Relaxed structures from a DFT study of Ar on Ir's site at the 1/2⟨110⟩ edge dislocation in Ir (Fm-3m)

They can include metastable forms and reference structures, such as a clean host or a free molecule. Learned potentials proposed many of the starting structures, and made any amorphous part.

The defect in the dipole's cell (ArIr743), relaxed in PBEsol with the first 504 atoms held:
744
Lattice="42.242 0 0 0.0701 26.5451 2.3458 0 0 9.383" pbc="T T T"
Ir 2.668 1.22 0.73
Ir 16.853 1.278 0.72
Ir 5.489 1.352 0.706
Ir 8.315 1.439 0.677
Ir 11.181 1.449 0.669
Ir 14.026 1.4 0.69
Ir 28.224 7.383 0.734
Ir 30.926 7.353 0.733
Ir 33.63 7.372 0.733
Ir 36.332 7.435 0.734
Ir 25.526 7.457 0.736
Ir 39.026 7.532 0.736
Ir 22.84 7.565 0.741
Ir 41.702 7.654 0.747
Ir 39.303 0.955 0.769
Ir 42.103 1.085 0.75
Ir 20.177 7.7 0.76
Ir 2.107 7.796 0.775
Ir 17.555 7.863 0.803
Ir 4.707 7.96 0.83
Ir 7.276 8.044 0.896
Ir 9.841 8.022 0.949
Ir 12.414 8.031 0.931
Ir 14.977 8.009 0.867
Ir 6.8 3.602 1.431
Ir 9.733 3.622 1.377
Ir 12.665 3.618 1.392
Ir 37.836 3.08 1.538
Ir 21.181 3.238 1.515
Ir 40.616 3.198 1.523
Ir 1.162 3.329 1.503
Ir 18.383 3.382 1.49
Ir 3.962 3.468 1.474
Ir 15.565 3.534 1.456
Ir 26.924 9.634 1.507
Ir 29.598 9.582 1.502
Ir 32.273 9.576 1.502
Ir 34.949 9.616 1.505
Ir 24.257 9.728 1.515
Ir 37.622 9.698 1.511
Ir 40.283 9.813 1.522
Ir 0.686 9.95 1.541
Ir 21.604 9.854 1.529
Ir 40.096 16.521 1.542
Ir 35.063 2.984 1.55
Ir 18.97 10.005 1.554
Ir 3.313 10.1 1.57
Ir 5.931 10.223 1.606
Ir 13.737 10.248 1.623
Ir 16.351 10.158 1.589
Ir 8.541 10.271 1.633
Ir 11.137 10.272 1.638
Ir 0.492 16.664 1.564
Ir 3.149 16.787 1.577
Ir 16.514 16.827 1.579
Ir 5.818 16.881 1.584
Ir 8.494 16.936 1.588
Ir 11.169 16.945 1.59
Ir 13.844 16.908 1.586
Ir 8.284 5.759 2.011
Ir 11.192 5.761 1.983
Ir 14.15 5.728 2.069
Ir 17.116 5.632 2.23
Ir 5.264 5.703 2.182
Ir 30.916 5.138 2.314
Ir 25.435 5.249 2.306
Ir 33.652 5.159 2.313
Ir 36.393 5.227 2.308
Ir 39.138 5.327 2.3
Ir 22.684 5.359 2.296
Ir 41.892 5.447 2.288
Ir 19.923 5.49 2.277
Ir 2.424 5.579 2.26
Ir 36.253 11.873 2.282
Ir 38.904 11.98 2.296
Ir 41.544 12.115 2.315
Ir 20.355 12.164 2.323
Ir 1.937 12.261 2.339
Ir 38.68 18.671 2.3
Ir 41.312 18.822 2.337
Ir 40.864 25.39 2.347
Ir 1.424 25.523 2.329
Ir 4.221 25.648 2.309
Ir 7.017 25.749 2.291
Ir 15.44 25.696 2.301
Ir 9.823 25.798 2.282
Ir 12.638 25.779 2.285
Ir 17.726 12.317 2.352
Ir 4.569 12.395 2.368
Ir 15.094 12.433 2.383
Ir 7.204 12.476 2.398
Ir 9.835 12.503 2.415
Ir 12.462 12.49 2.409
Ir 1.739 18.95 2.353
Ir 4.428 19.056 2.357
Ir 7.128 19.131 2.358
Ir 15.235 19.091 2.356
Ir 9.832 19.166 2.358
Ir 12.534 19.152 2.358
Ir 38.052 25.254 2.368
Ir 6.901 1.404 3.036
Ir 12.611 1.437 3.022
Ir 9.741 1.451 3.015
Ir 37.904 0.892 3.124
Ir 40.702 1.019 3.105
Ir 1.263 1.153 3.086
Ir 18.266 1.205 3.077
Ir 4.078 1.289 3.065
Ir 15.44 1.345 3.052
Ir 26.874 7.415 3.08
Ir 29.575 7.362 3.079
Ir 32.278 7.357 3.079
Ir 34.981 7.399 3.079
Ir 24.181 7.507 3.083
Ir 37.68 7.48 3.08
Ir 21.505 7.63 3.094
Ir 40.367 7.59 3.086
Ir 0.788 7.722 3.104
Ir 18.86 7.777 3.123
Ir 3.413 7.877 3.145
Ir 37.529 14.145 3.074
Ir 40.161 14.284 3.102
Ir 0.554 14.429 3.126
Ir 19.109 14.479 3.132
Ir 3.196 14.561 3.144
Ir 16.465 14.604 3.149
Ir 0.226 21.094 3.146
Ir 2.979 21.211 3.135
Ir 5.723 21.307 3.128
Ir 13.938 21.339 3.125
Ir 16.682 21.254 3.132
Ir 8.463 21.368 3.123
Ir 11.2 21.38 3.123
Ir 16.264 7.949 3.179
Ir 5.994 8.019 3.209
Ir 13.695 8.034 3.247
Ir 5.849 14.661 3.157
Ir 8.505 14.715 3.168
Ir 11.159 14.723 3.171
Ir 13.813 14.687 3.163
Ir 39.701 20.963 3.17
Ir 8.557 8.041 3.273
Ir 11.129 8.018 3.297
Ir 8.262 3.624 3.741
Ir 11.193 3.619 3.722
Ir 19.783 3.308 3.849
Ir 2.56 3.398 3.836
Ir 5.374 3.54 3.803
Ir 16.979 3.456 3.82
Ir 14.134 3.597 3.773
Ir 28.261 9.602 3.85
Ir 30.936 9.573 3.847
Ir 33.611 9.59 3.849
Ir 36.449 3.028 3.89
Ir 39.225 3.137 3.877
Ir 42.009 3.262 3.859
Ir 25.59 9.676 3.856
Ir 36.286 9.652 3.853
Ir 22.928 9.787 3.867
Ir 38.954 9.752 3.861
Ir 20.285 9.927 3.886
Ir 41.608 9.879 3.876
Ir 2.001 10.024 3.9
Ir 17.659 10.085 3.916
Ir 4.623 10.17 3.934
Ir 38.783 16.446 3.872
Ir 41.413 16.594 3.9
Ir 1.818 16.728 3.917
Ir 4.482 16.838 3.927
Ir 17.845 16.773 3.92
Ir 7.156 16.914 3.933
Ir 9.832 16.946 3.935
Ir 12.507 16.933 3.934
Ir 15.18 16.873 3.929
Ir 40.962 23.214 3.93
Ir 1.507 23.342 3.911
Ir 4.286 23.459 3.897
Ir 7.058 23.548 3.886
Ir 15.374 23.501 3.892
Ir 9.83 23.593 3.882
Ir 12.601 23.575 3.884
Ir 15.043 10.213 3.953
Ir 7.238 10.257 3.968
Ir 9.84 10.274 3.984
Ir 12.435 10.265 3.979
Ir 9.744 5.763 4.33
Ir 6.777 5.737 4.43
Ir 12.648 5.752 4.35
Ir 15.676 5.691 4.517
Ir 24.061 5.301 4.647
Ir 37.765 5.274 4.65
Ir 21.305 5.423 4.634
Ir 40.514 5.385 4.641
Ir 1.031 5.513 4.623
Ir 3.833 5.646 4.58
Ir 18.526 5.561 4.604
Ir 34.925 11.836 4.621
Ir 37.58 11.921 4.634
Ir 5.619 25.703 4.646
Ir 14.04 25.745 4.637
Ir 8.418 25.781 4.63
Ir 11.232 25.798 4.628
Ir 29.547 5.148 4.66
Ir 32.284 5.142 4.66
Ir 26.807 5.205 4.655
Ir 35.022 5.188 4.657
Ir 40.225 12.045 4.651
Ir 21.671 12.089 4.657
Ir 0.62 12.187 4.672
Ir 19.04 12.241 4.683
Ir 3.253 12.332 4.699
Ir 5.886 12.443 4.729
Ir 16.41 12.382 4.713
Ir 13.778 12.468 4.744
Ir 39.99 18.75 4.668
Ir 0.401 18.888 4.692
Ir 3.081 19.006 4.701
Ir 16.582 19.046 4.701
Ir 5.777 19.098 4.703
Ir 13.885 19.127 4.703
Ir 8.48 19.154 4.704
Ir 11.183 19.165 4.704
Ir 39.46 25.323 4.703
Ir 42.266 25.457 4.684
Ir 2.823 25.587 4.665
Ir 16.84 25.638 4.656
Ir 8.52 12.495 4.755
Ir 11.148 12.501 4.761
Ir 42.103 1.085 5.442
Ir 2.668 1.22 5.422
Ir 16.853 1.279 5.411
Ir 5.489 1.353 5.398
Ir 8.315 1.439 5.369
Ir 11.181 1.449 5.36
Ir 14.027 1.4 5.381
Ir 28.224 7.383 5.425
Ir 30.926 7.353 5.424
Ir 33.63 7.372 5.425
Ir 36.332 7.435 5.425
Ir 25.526 7.457 5.427
Ir 39.026 7.532 5.428
Ir 22.84 7.565 5.433
Ir 41.702 7.653 5.439
Ir 38.845 14.211 5.434
Ir 39.303 0.955 5.46
Ir 20.177 7.7 5.451
Ir 2.107 7.796 5.467
Ir 17.555 7.863 5.494
Ir 4.706 7.96 5.521
Ir 41.478 14.357 5.46
Ir 1.874 14.498 5.481
Ir 17.789 14.546 5.487
Ir 4.521 14.617 5.497
Ir 7.177 14.694 5.509
Ir 9.832 14.725 5.517
Ir 12.485 14.711 5.514
Ir 15.139 14.652 5.502
Ir 41.089 21.03 5.501
Ir 1.604 21.155 5.486
Ir 4.352 21.263 5.477
Ir 7.094 21.343 5.471
Ir 15.309 21.3 5.474
Ir 9.832 21.38 5.468
Ir 12.568 21.366 5.469
Ir 7.276 8.044 5.588
Ir 9.841 8.022 5.641
Ir 12.414 8.031 5.622
Ir 14.977 8.009 5.559
Ir 15.564 3.534 6.148
Ir 6.8 3.602 6.122
Ir 9.733 3.622 6.068
Ir 12.665 3.618 6.084
Ir 35.063 2.984 6.241
Ir 37.836 3.08 6.229
Ir 21.181 3.238 6.207
Ir 40.616 3.198 6.214
Ir 1.162 3.329 6.194
Ir 18.384 3.381 6.181
Ir 3.962 3.468 6.166
Ir 26.924 9.634 6.198
Ir 29.598 9.582 6.194
Ir 32.273 9.576 6.193
Ir 34.949 9.616 6.197
Ir 24.257 9.728 6.206
Ir 37.622 9.698 6.203
Ir 40.283 9.813 6.213
Ir 0.686 9.95 6.232
Ir 21.604 9.854 6.221
Ir 18.97 10.005 6.245
Ir 40.096 16.521 6.234
Ir 2.897 23.403 6.249
Ir 16.763 23.449 6.244
Ir 5.673 23.508 6.236
Ir 13.988 23.544 6.232
Ir 8.444 23.577 6.229
Ir 11.215 23.592 6.228
Ir 3.313 10.1 6.262
Ir 5.931 10.223 6.298
Ir 13.737 10.248 6.314
Ir 16.351 10.158 6.28
Ir 8.541 10.271 6.324
Ir 11.137 10.272 6.33
Ir 0.492 16.664 6.256
Ir 3.149 16.787 6.269
Ir 16.514 16.827 6.271
Ir 5.818 16.881 6.276
Ir 8.494 16.936 6.28
Ir 11.169 16.945 6.281
Ir 13.844 16.908 6.277
Ir 39.565 23.145 6.288
Ir 0.115 23.28 6.266
Ir 8.284 5.759 6.702
Ir 11.192 5.761 6.675
Ir 14.15 5.728 6.76
Ir 17.116 5.632 6.922
Ir 5.264 5.703 6.873
Ir 30.916 5.138 7.006
Ir 25.435 5.249 6.998
Ir 33.652 5.159 7.005
Ir 36.393 5.227 7
Ir 39.138 5.327 6.992
Ir 22.684 5.359 6.987
Ir 41.892 5.447 6.98
Ir 19.923 5.49 6.968
Ir 2.424 5.579 6.952
Ir 36.253 11.873 6.973
Ir 38.904 11.98 6.988
Ir 41.544 12.115 7.006
Ir 20.355 12.164 7.015
Ir 1.936 12.261 7.031
Ir 17.726 12.317 7.043
Ir 38.68 18.671 6.992
Ir 41.312 18.822 7.029
Ir 1.739 18.95 7.044
Ir 4.428 19.056 7.048
Ir 7.128 19.131 7.049
Ir 15.235 19.091 7.048
Ir 9.832 19.166 7.05
Ir 12.534 19.152 7.049
Ir 40.864 25.39 7.039
Ir 1.424 25.523 7.02
Ir 4.221 25.648 7.001
Ir 7.017 25.749 6.983
Ir 15.441 25.696 6.992
Ir 9.823 25.798 6.973
Ir 12.638 25.779 6.977
Ir 4.569 12.395 7.059
Ir 15.094 12.433 7.075
Ir 7.204 12.476 7.089
Ir 9.835 12.503 7.106
Ir 12.462 12.49 7.101
Ir 38.052 25.254 7.06
Ir 15.44 1.345 7.743
Ir 6.901 1.405 7.728
Ir 12.611 1.437 7.714
Ir 9.741 1.451 7.706
Ir 37.904 0.892 7.816
Ir 40.702 1.019 7.797
Ir 1.264 1.153 7.778
Ir 18.266 1.205 7.769
Ir 4.078 1.289 7.756
Ir 26.874 7.415 7.772
Ir 29.575 7.362 7.77
Ir 32.278 7.357 7.77
Ir 34.981 7.399 7.771
Ir 24.181 7.507 7.775
Ir 37.68 7.48 7.772
Ir 21.505 7.63 7.786
Ir 40.367 7.59 7.777
Ir 0.788 7.722 7.796
Ir 18.86 7.777 7.815
Ir 3.413 7.877 7.837
Ir 37.529 14.145 7.766
Ir 40.161 14.284 7.794
Ir 0.554 14.429 7.817
Ir 19.109 14.479 7.824
Ir 3.196 14.561 7.835
Ir 16.465 14.604 7.841
Ir 5.849 14.661 7.849
Ir 0.226 21.094 7.838
Ir 2.979 21.211 7.827
Ir 5.723 21.307 7.819
Ir 13.938 21.339 7.817
Ir 16.682 21.254 7.824
Ir 8.463 21.368 7.815
Ir 11.2 21.38 7.814
Ir 16.264 7.949 7.87
Ir 5.994 8.019 7.9
Ir 13.695 8.034 7.938
Ir 8.505 14.715 7.86
Ir 11.159 14.723 7.863
Ir 13.813 14.687 7.855
Ir 39.701 20.963 7.862
Ir 8.558 8.041 7.964
Ir 11.129 8.018 7.988
Ir 8.262 3.625 8.433
Ir 11.194 3.619 8.413
Ir 19.783 3.308 8.541
Ir 2.56 3.398 8.527
Ir 5.374 3.54 8.494
Ir 16.979 3.456 8.511
Ir 14.134 3.597 8.465
Ir 28.261 9.602 8.542
Ir 30.935 9.573 8.539
Ir 33.611 9.59 8.54
Ir 25.59 9.676 8.547
Ir 36.286 9.652 8.545
Ir 36.449 3.028 8.582
Ir 39.225 3.137 8.568
Ir 42.009 3.262 8.551
Ir 22.928 9.787 8.558
Ir 38.954 9.752 8.553
Ir 20.285 9.927 8.577
Ir 41.608 9.879 8.567
Ir 2.001 10.024 8.591
Ir 17.659 10.085 8.608
Ir 4.623 10.17 8.625
Ir 15.043 10.213 8.644
Ir 38.783 16.446 8.564
Ir 41.413 16.594 8.592
Ir 1.818 16.728 8.609
Ir 4.482 16.838 8.619
Ir 17.845 16.773 8.612
Ir 7.156 16.914 8.624
Ir 9.832 16.946 8.627
Ir 12.507 16.933 8.625
Ir 15.18 16.873 8.62
Ir 40.962 23.214 8.622
Ir 1.507 23.342 8.603
Ir 4.286 23.459 8.588
Ir 7.058 23.548 8.577
Ir 15.374 23.501 8.583
Ir 9.83 23.593 8.574
Ir 12.601 23.575 8.575
Ir 7.238 10.257 8.659
Ir 9.84 10.274 8.675
Ir 12.435 10.265 8.671
Ir 9.744 5.764 9.022
Ir 12.648 5.752 9.041
Ir 6.776 5.737 9.122
Ir 15.676 5.691 9.209
Ir 26.807 5.205 9.347
Ir 35.022 5.188 9.348
Ir 24.061 5.301 9.339
Ir 37.765 5.274 9.342
Ir 21.305 5.423 9.326
Ir 40.515 5.385 9.332
Ir 1.031 5.513 9.315
Ir 3.833 5.646 9.271
Ir 18.526 5.561 9.295
Ir 34.925 11.836 9.313
Ir 37.58 11.921 9.326
Ir 40.225 12.045 9.342
Ir 21.671 12.089 9.349
Ir 16.84 25.638 9.348
Ir 5.619 25.703 9.337
Ir 14.04 25.745 9.329
Ir 8.418 25.781 9.322
Ir 11.232 25.798 9.319
Ir 29.547 5.148 9.351
Ir 32.284 5.142 9.352
Ir 0.62 12.187 9.363
Ir 19.04 12.241 9.374
Ir 3.253 12.332 9.39
Ir 5.886 12.443 9.421
Ir 16.41 12.382 9.404
Ir 8.52 12.495 9.446
Ir 13.777 12.468 9.436
Ir 39.99 18.75 9.36
Ir 0.401 18.888 9.384
Ir 3.081 19.006 9.393
Ir 16.582 19.046 9.392
Ir 5.777 19.098 9.395
Ir 13.885 19.127 9.395
Ir 8.48 19.154 9.395
Ir 11.183 19.165 9.395
Ir 39.46 25.323 9.395
Ir 42.266 25.457 9.375
Ir 2.823 25.587 9.356
Ir 11.148 12.501 9.452
Ir 38.845 14.211 10.126
Ir 41.478 14.357 10.152
Ir 1.874 14.498 10.172
Ir 17.789 14.546 10.179
Ir 4.521 14.617 10.188
Ir 7.177 14.694 10.201
Ir 9.832 14.725 10.209
Ir 12.485 14.711 10.206
Ir 15.139 14.652 10.194
Ir 41.089 21.03 10.192
Ir 1.604 21.155 10.178
Ir 4.352 21.263 10.168
Ir 7.094 21.343 10.162
Ir 15.309 21.3 10.166
Ir 9.832 21.38 10.16
Ir 12.568 21.366 10.161
Ir 2.897 23.403 10.941
Ir 16.763 23.449 10.936
Ir 5.673 23.508 10.928
Ir 13.988 23.544 10.924
Ir 8.444 23.577 10.92
Ir 11.215 23.592 10.92
Ir 39.565 23.145 10.979
Ir 0.115 23.28 10.957
Ir 22.483 0.996 0.748
Ir 19.669 1.139 0.739
Ir 28.1 0.707 0.779
Ir 30.9 0.692 0.792
Ir 25.299 0.84 0.757
Ir 33.728 0.767 0.799
Ir 36.52 0.848 0.787
Ir 29.521 2.915 1.544
Ir 32.286 2.925 1.548
Ir 26.756 2.982 1.534
Ir 23.976 3.103 1.524
Ir 29.648 16.223 1.475
Ir 32.244 16.227 1.475
Ir 27.038 16.282 1.493
Ir 34.852 16.266 1.489
Ir 24.427 16.41 1.524
Ir 37.47 16.376 1.515
Ir 21.807 16.567 1.551
Ir 19.169 16.707 1.568
Ir 28.401 18.415 2.22
Ir 33.514 18.442 2.215
Ir 30.937 18.495 2.183
Ir 28.179 5.162 2.309
Ir 28.285 11.819 2.277
Ir 30.941 11.789 2.271
Ir 33.596 11.807 2.276
Ir 25.633 11.899 2.289
Ir 22.988 12.015 2.303
Ir 36.083 18.522 2.26
Ir 25.846 18.569 2.279
Ir 23.234 18.722 2.322
Ir 20.589 18.865 2.34
Ir 26.716 25.104 2.338
Ir 23.838 25.294 2.332
Ir 21.03 25.445 2.329
Ir 18.234 25.578 2.318
Ir 17.922 18.991 2.352
Ir 29.524 24.978 2.38
Ir 32.466 25.093 2.409
Ir 35.271 25.16 2.396
Ir 29.631 14.009 3.039
Ir 32.26 14.007 3.039
Ir 29.498 0.689 3.127
Ir 32.311 0.726 3.145
Ir 26.702 0.769 3.112
Ir 35.124 0.805 3.14
Ir 23.895 0.916 3.098
Ir 21.076 1.07 3.091
Ir 34.893 14.049 3.054
Ir 26.999 14.072 3.062
Ir 24.366 14.182 3.086
Ir 21.738 14.327 3.11
Ir 24.826 20.851 3.132
Ir 22.101 21.007 3.131
Ir 19.405 21.141 3.132
Ir 36.902 20.843 3.224
Ir 34.075 20.763 3.335
Ar 28.039 20.895 3.291
Ir 31.215 20.733 3.453
Ir 30.944 16.23 3.816
Ir 33.546 16.238 3.826
Ir 28.352 16.258 3.836
Ir 36.161 16.313 3.848
Ir 28.139 2.945 3.882
Ir 30.903 2.914 3.892
Ir 25.369 3.039 3.875
Ir 33.681 2.961 3.896
Ir 22.578 3.173 3.865
Ir 25.734 16.336 3.854
Ir 23.12 16.49 3.886
Ir 20.492 16.64 3.906
Ir 23.673 23.121 3.909
Ir 20.912 23.27 3.911
Ir 18.138 23.394 3.901
Ir 32.581 22.904 4.028
Ir 26.411 22.981 3.964
Ir 35.391 22.973 3.996
Ir 38.187 23.08 3.954
Ir 29.772 22.884 4.135
Ir 32.233 18.445 4.535
Ir 29.612 11.798 4.62
Ir 32.267 11.793 4.62
Ir 26.959 11.851 4.629
Ir 24.31 11.955 4.642
Ir 27.1 18.437 4.629
Ir 29.672 18.517 4.558
Ir 34.797 18.471 4.581
Ir 37.375 18.592 4.629
Ir 24.55 18.663 4.637
Ir 21.915 18.794 4.679
Ir 19.258 18.931 4.694
Ir 28.123 24.993 4.703
Ir 25.24 25.216 4.692
Ir 36.672 25.208 4.726
Ir 22.43 25.377 4.681
Ir 19.632 25.512 4.67
Ir 31.056 25.06 4.768
Ir 33.87 25.126 4.753
Ir 22.481 0.998 5.441
Ir 19.669 1.139 5.431
Ir 28.315 14.033 5.392
Ir 30.943 14.009 5.381
Ir 33.576 14.02 5.39
Ir 25.683 14.118 5.419
Ir 36.211 14.091 5.411
Ir 23.054 14.26 5.446
Ir 28.101 0.708 5.466
Ir 30.9 0.694 5.485
Ir 25.299 0.839 5.451
Ir 33.731 0.77 5.49
Ir 36.521 0.849 5.479
Ir 20.424 14.403 5.466
Ir 23.482 20.941 5.482
Ir 38.319 20.896 5.531
Ir 20.761 21.076 5.477
Ir 18.033 21.199 5.477
Ir 26.164 20.734 5.556
Ir 35.473 20.795 5.629
Ir 32.594 20.743 5.753
Ir 29.744 20.753 5.944
Ir 29.518 2.917 6.234
Ir 32.285 2.925 6.238
Ir 26.758 2.983 6.223
Ir 23.978 3.102 6.214
Ir 29.642 16.247 6.171
Ir 32.243 16.227 6.165
Ir 27.047 16.284 6.197
Ir 34.852 16.265 6.182
Ir 24.429 16.415 6.219
Ir 37.469 16.376 6.206
Ir 21.806 16.563 6.242
Ir 19.523 23.332 6.25
Ir 19.17 16.708 6.26
Ir 27.921 22.747 6.253
Ir 25.088 23.039 6.278
Ir 36.788 23.018 6.315
Ir 22.294 23.2 6.256
Ir 31.184 22.905 6.412
Ir 33.984 22.931 6.363
Ir 33.517 18.447 6.904
Ir 30.953 18.454 6.882
Ir 28.39 18.565 6.896
Ir 28.178 5.16 7.003
Ir 28.284 11.817 6.97
Ir 30.939 11.79 6.963
Ir 33.597 11.806 6.966
Ir 25.633 11.898 6.981
Ir 22.989 12.018 6.994
Ir 25.827 18.545 6.974
Ir 36.084 18.52 6.952
Ir 23.225 18.718 7.013
Ir 20.587 18.863 7.032
Ir 17.921 18.991 7.044
Ir 26.707 25.107 7.03
Ir 23.832 25.299 7.036
Ir 21.028 25.446 7.02
Ir 18.234 25.578 7.009
Ir 29.529 24.991 7.058
Ir 32.477 25.103 7.116
Ir 35.272 25.161 7.085
Ir 29.63 14.014 7.726
Ir 32.259 14.003 7.73
Ir 34.893 14.048 7.746
Ir 26.998 14.076 7.747
Ir 29.5 0.693 7.822
Ir 32.323 0.734 7.84
Ir 26.7 0.773 7.803
Ir 35.124 0.805 7.833
Ir 23.89 0.92 7.791
Ir 21.078 1.068 7.783
Ir 24.367 14.185 7.78
Ir 21.738 14.328 7.802
Ir 24.812 20.849 7.815
Ir 22.11 21.007 7.824
Ir 19.405 21.141 7.823
Ir 36.905 20.841 7.912
Ir 34.041 20.77 8.041
Ir 31.246 20.731 8.136
Ir 28.116 20.821 8.224
Ir 30.944 16.22 8.509
Ir 33.548 16.234 8.516
Ir 28.348 16.256 8.519
Ir 36.161 16.312 8.539
Ir 28.139 2.943 8.579
Ir 30.899 2.913 8.583
Ir 25.372 3.038 8.565
Ir 33.68 2.961 8.588
Ir 22.581 3.172 8.556
Ir 25.74 16.343 8.555
Ir 23.119 16.491 8.576
Ir 20.492 16.64 8.598
Ir 26.448 22.903 8.583
Ir 23.677 23.128 8.613
Ir 38.188 23.081 8.645
Ir 20.912 23.269 8.601
Ir 18.139 23.394 8.591
Ir 32.566 22.924 8.74
Ir 35.394 22.971 8.684
Ir 29.76 22.85 8.755
Ir 32.237 18.43 9.237
Ir 29.668 18.471 9.228
Ir 29.613 11.799 9.31
Ir 32.268 11.789 9.309
Ir 26.958 11.851 9.32
Ir 24.309 11.952 9.331
Ir 27.122 18.5 9.29
Ir 34.797 18.471 9.271
Ir 24.543 18.65 9.344
Ir 37.374 18.594 9.321
Ir 21.914 18.796 9.371
Ir 19.257 18.93 9.386
Ir 28.134 25.034 9.372
Ir 33.871 25.126 9.445
Ir 25.263 25.202 9.373
Ir 36.67 25.208 9.417
Ir 22.432 25.374 9.372
Ir 19.633 25.512 9.361
Ir 31.025 25.066 9.45
Ir 28.313 14.034 10.082
Ir 30.941 14.011 10.075
Ir 33.574 14.019 10.082
Ir 25.682 14.115 10.113
Ir 36.211 14.092 10.103
Ir 23.053 14.257 10.137
Ir 26.166 20.758 10.119
Ir 20.424 14.404 10.158
Ir 23.488 20.944 10.176
Ir 38.321 20.897 10.223
Ir 20.759 21.075 10.166
Ir 18.033 21.199 10.168
Ir 35.491 20.792 10.306
Ir 32.604 20.745 10.443
Ir 29.801 20.76 10.414
Ir 27.93 22.864 10.815
Ir 22.291 23.197 10.949
Ir 19.522 23.332 10.941
Ir 25.13 23.034 10.978
Ir 36.788 23.019 11.006
Ir 31.138 22.885 11.122
Ir 33.999 22.927 11.052
